Relaxed crystal structures

LiNi2Si2 (I4/mmm), relaxed in r2SCAN:
{"group": "I4/mmm", "cell": {"a": 3.671, "c": 9.927}, "sites": [["Li", "2a", 0, 0, 0], ["Ni", "4d", 0, 0.5, 0.25], ["Si", "4e", 0, 0, 0.3833]]}

LiNi2Si2 (Pbcm), relaxed in r2SCAN:
{"group": "Pbcm", "cell": {"a": 7.247, "b": 6.747, "c": 4.914}, "sites": [["Li", "4d", 0.2458, 0.4021, 0.25], ["Ni", "4d", 0.1244, 0.0134, 0.25], ["Ni", "4c", 0.6292, 0.25, 0], ["Si", "4d", 0.4303, 0.0473, 0.25], ["Si", "4c", 0.9652, 0.25, 0]]}

NaNi2Si2 (I4/mmm), relaxed in r2SCAN:
{"group": "I4/mmm", "cell": {"a": 3.876, "c": 9.654}, "sites": [["Na", "2a", 0, 0, 0], ["Ni", "4d", 0, 0.5, 0.25], ["Si", "4e", 0, 0, 0.374]]}

CaNi2Al2 (I4/mmm), relaxed in r2SCAN:
{"group": "I4/mmm", "cell": {"a": 4.158, "c": 9.915}, "sites": [["Ca", "2a", 0, 0, 0], ["Ni", "4d", 0, 0.5, 0.25], ["Al", "4e", 0, 0, 0.3604]]}

CaNi2Si2 (P4/nmm), relaxed in r2SCAN:
{"group": "P4/nmm", "origin": 2, "cell": {"a": 3.944, "c": 9.596}, "sites": [["Ca", "2c", 0.25, 0.25, 0.7494], ["Ni", "2a", 0.75, 0.25, 0], ["Si", "2c", 0.25, 0.25, 0.1246], ["Si", "2b", 0.75, 0.25, 0.5], ["Ni", "2c", 0.25, 0.25, 0.3721]]}

LiNi2Si2 (P4/nmm), relaxed in r2SCAN:
{"group": "P4/nmm", "origin": 2, "cell": {"a": 3.656, "c": 9.907}, "sites": [["Li", "2c", 0.25, 0.25, 0.7553], ["Ni", "2a", 0.75, 0.25, 0], ["Si", "2c", 0.25, 0.25, 0.1365], ["Si", "2b", 0.75, 0.25, 0.5], ["Ni", "2c", 0.25, 0.25, 0.3619]]}
